Relaxed surfaces of Ca6Bi2CO (Fm-3m)

Miller indices refer to the conventional cell with roughly a = 9.9 Å. A slab's termination, or an adsorbate's site, needn't be the most stable one. Unless it was free, the lattice is the bulk crystal's, which may come from another functional.

A (110) slab (6 Bi, 3 C, 18 Ca and 3 O atoms), relaxed in r2SCAN:
30
Lattice="6.9709 0 0 0 9.8583 0 0 0 25.4536" pbc="T T F"
Ca 1.632 0 7.749
Ca 5.339 0 7.749
C 3.485 0 9.078
Bi 0 2.399 9.218
Ca 3.485 2.694 9.232
Ca 3.485 7.164 9.232
Bi 0 7.46 9.218
O 3.485 4.929 9.618
Ca 1.673 4.929 10.939
Ca 5.298 4.929 10.939
Ca 1.747 0 11.006
Ca 5.224 0 11.006
O 0 0 12.727
Bi 3.485 2.395 12.727
Ca 0 2.493 12.727
C 0 4.929 12.727
Ca 0 7.365 12.727
Bi 3.485 7.464 12.727
Ca 1.747 0 14.448
Ca 5.224 0 14.448
Ca 1.673 4.929 14.515
Ca 5.298 4.929 14.515
O 3.485 4.929 15.835
Bi 0 2.399 16.236
Ca 3.485 2.694 16.222
Ca 3.485 7.164 16.222
Bi 0 7.46 16.236
C 3.485 0 16.376
Ca 1.632 0 17.704
Ca 5.339 0 17.704

A (110) slab (6 Bi, 3 C, 18 Ca and 3 O atoms), relaxed in r2SCAN with the first 10 atoms held:
30
Lattice="6.9709 0 0 0 9.8583 0 0 0 23.7449" pbc="T T F"
Ca 1.754 0 11.018
Ca 5.217 0 11.018
Ca 1.731 4.929 10.995
Ca 5.24 4.929 10.995
C 3.485 0 12.75
Ca 3.485 2.449 12.75
Bi 0 2.465 12.75
O 3.485 4.929 12.75
Bi 0 7.394 12.75
Ca 3.485 7.41 12.75
Ca 1.64 0 7.514
Ca 5.331 0 7.514
Ca 1.7 4.929 7.517
Ca 5.271 4.929 7.517
Bi 3.485 2.421 9.033
Bi 3.485 7.438 9.033
O 0 0 9.069
C 0 4.929 9.11
Ca 0 2.489 9.346
Ca 0 7.37 9.346
Ca 1.79 4.929 14.63
Ca 5.181 4.929 14.63
Ca 1.782 0 14.663
Ca 5.189 0 14.663
O 0 0 15.989
Bi 3.485 2.498 16.065
Bi 3.485 7.361 16.065
C 0 4.929 16.217
Ca 0 2.326 16.568
Ca 0 7.532 16.568

A (111) slab (12 Bi, 6 C, 36 Ca and 6 O atoms), relaxed in r2SCAN:
60
Lattice="6.9709 0 0 0 12.0739 0 0 0 32.0951" pbc="T T F"
O 0 12.065 8.03
Ca 1.694 0.967 8.81
Ca 5.277 0.967 8.81
Ca 0 10.117 8.836
Bi 0 4.129 8.935
Bi 3.485 9.942 8.975
Ca 3.485 3.994 9.065
Ca 1.711 7.074 9.107
Ca 5.26 7.074 9.107
C 3.485 2.034 10.261
C 0 8.03 10.332
Ca 1.722 2.972 11.741
Ca 5.249 2.972 11.741
Ca 3.485 12.065 11.679
Bi 0 0.007 11.844
Ca 0 6.03 11.817
Bi 3.485 6.024 11.795
Ca 1.735 9.113 11.766
Ca 5.236 9.113 11.766
O 0 4.025 13.202
O 3.485 10.062 13.199
Ca 0 1.993 14.642
Bi 3.485 2.017 14.603
Ca 1.756 5.018 14.644
Ca 5.215 5.018 14.644
Bi 0 8.045 14.612
Ca 3.485 8.041 14.626
Ca 1.732 11.095 14.626
Ca 5.239 11.095 14.626
C 0 0 16.048
C 3.485 6.037 16.048
Ca 1.732 0.979 17.469
Ca 5.239 0.979 17.469
Bi 0 4.029 17.483
Ca 3.485 4.033 17.469
Ca 1.756 7.056 17.451
Ca 5.215 7.056 17.451
Ca 0 10.081 17.453
Bi 3.485 10.057 17.492
O 3.485 2.012 18.896
O 0 8.049 18.893
Ca 1.735 2.961 20.329
Ca 5.236 2.961 20.329
Ca 0 6.044 20.278
Bi 3.485 6.05 20.3
Bi 0 12.067 20.251
Ca 3.485 0.009 20.416
Ca 1.722 9.102 20.354
Ca 5.249 9.102 20.354
C 0 4.043 21.763
C 3.485 10.04 21.834
Ca 1.711 5 22.988
Ca 5.26 5 22.988
Ca 3.485 8.08 23.03
Bi 3.485 2.132 23.12
Bi 0 7.944 23.16
Ca 0 1.957 23.259
Ca 1.694 11.107 23.285
Ca 5.277 11.107 23.285
O 0 0.009 24.065

A (331) slab (10 Bi, 5 C, 30 Ca and 5 O atoms), relaxed in r2SCAN with the first 19 atoms held:
50
Lattice="6.9709 0 0 3.4854 15.1927 0 0 0 27.437" pbc="T T F"
Bi 3.485 3.998 12.022
Ca 6.971 4.014 12.019
Ca 5.217 11.597 12.033
Ca 8.725 11.597 12.033
O 6.971 1.599 12.588
Ca 1.731 6.794 13.142
Ca 5.24 6.794 13.142
Ca 3.485 14.377 13.157
Bi 6.971 14.393 13.153
C 3.485 11.994 13.718
Ca 1.754 2.002 14.295
Ca 5.217 2.002 14.295
Ca 3.485 9.611 14.28
Bi 6.971 9.595 14.284
O 3.485 7.197 14.849
Ca 3.485 4.782 15.418
Bi 6.971 4.798 15.415
Ca 5.217 12.391 15.404
Ca 8.725 12.391 15.404
Ca 1.653 0.399 7.697
Ca 5.318 0.399 7.697
Bi 6.971 3.215 8.587
Ca 3.485 3.074 8.762
C 3.485 0.743 9.057
Bi 3.485 13.658 9.698
Ca 6.971 13.293 9.767
Ca 1.726 6.049 9.87
Ca 5.245 6.049 9.87
O 6.971 11.276 10.681
Bi 3.485 8.669 10.878
Ca 6.971 9.011 10.87
Ca 1.732 1.092 10.97
Ca 5.239 1.092 10.97
C 6.971 6.43 11.343
C 3.485 2.355 16.011
Bi 6.971 0.06 16.386
Ca 5.233 7.635 16.525
Ca 8.709 7.635 16.525
Ca 6.971 15.011 16.548
O 6.971 12.718 16.719
Ca 1.679 2.751 17.731
Ca 5.292 2.751 17.731
Bi 3.485 10.368 17.665
Ca 6.971 10.681 17.655
C 6.971 8.151 18.378
O 6.971 3.441 18.838
Bi 3.485 5.712 18.798
Ca 6.971 5.53 18.897
Ca 5.112 8.422 19.677
Ca 8.829 8.422 19.677

A (210) slab (10 Bi, 5 C, 30 Ca and 5 O atoms), relaxed in r2SCAN with the first 20 atoms held:
50
Lattice="9.8583 0 0 -4.9291 11.0219 0 0 0 27.1226" pbc="T T F"
Ca 4.929 0.014 11.919
Bi -2.465 5.511 11.912
Bi 2.465 5.511 11.912
Ca 4.929 11.008 11.904
O 0 2.204 13.014
Ca 2.481 2.204 13.014
C 4.929 2.204 13.014
Ca 7.378 2.204 13.014
Ca 0 7.708 13.028
Ca 4.929 7.723 12.999
Ca 0 4.423 14.123
Ca 4.929 4.394 14.109
Bi -2.465 9.92 14.116
Bi 2.465 9.92 14.116
Ca 0 1.095 15.233
Ca 4.929 1.109 15.204
Ca -2.449 6.613 15.218
C 0 6.613 15.218
Ca 2.449 6.613 15.218
O 4.929 6.613 15.218
Ca 0 2.33 7.654
C 0 4.414 8.614
Ca 2.622 4.265 8.661
Ca 7.236 4.265 8.661
Ca 4.929 10.1 8.744
O 4.929 4.566 8.897
Bi 2.388 1.102 9.639
Bi 7.47 1.102 9.639
Ca 0 6.558 9.789
Ca 4.929 6.486 9.965
Ca 4.929 3.117 10.747
C 4.929 8.811 10.656
Ca 0 3.283 10.839
O 0 8.651 10.907
Ca -2.372 8.939 10.864
Ca 2.372 8.939 10.864
Bi 2.44 3.301 16.284
Bi 7.418 3.301 16.284
Ca 4.929 8.839 16.283
Ca 0 8.752 16.454
O 0 10.901 17.063
Ca 4.929 5.616 17.428
Ca 0 5.687 17.416
Ca -2.24 10.967 17.51
Ca 2.24 10.967 17.51
C 0 0.033 17.617
Ca 0 2.235 18.276
Bi -2.524 7.696 18.336
Bi 2.524 7.696 18.336
Ca 4.929 9.413 19.413
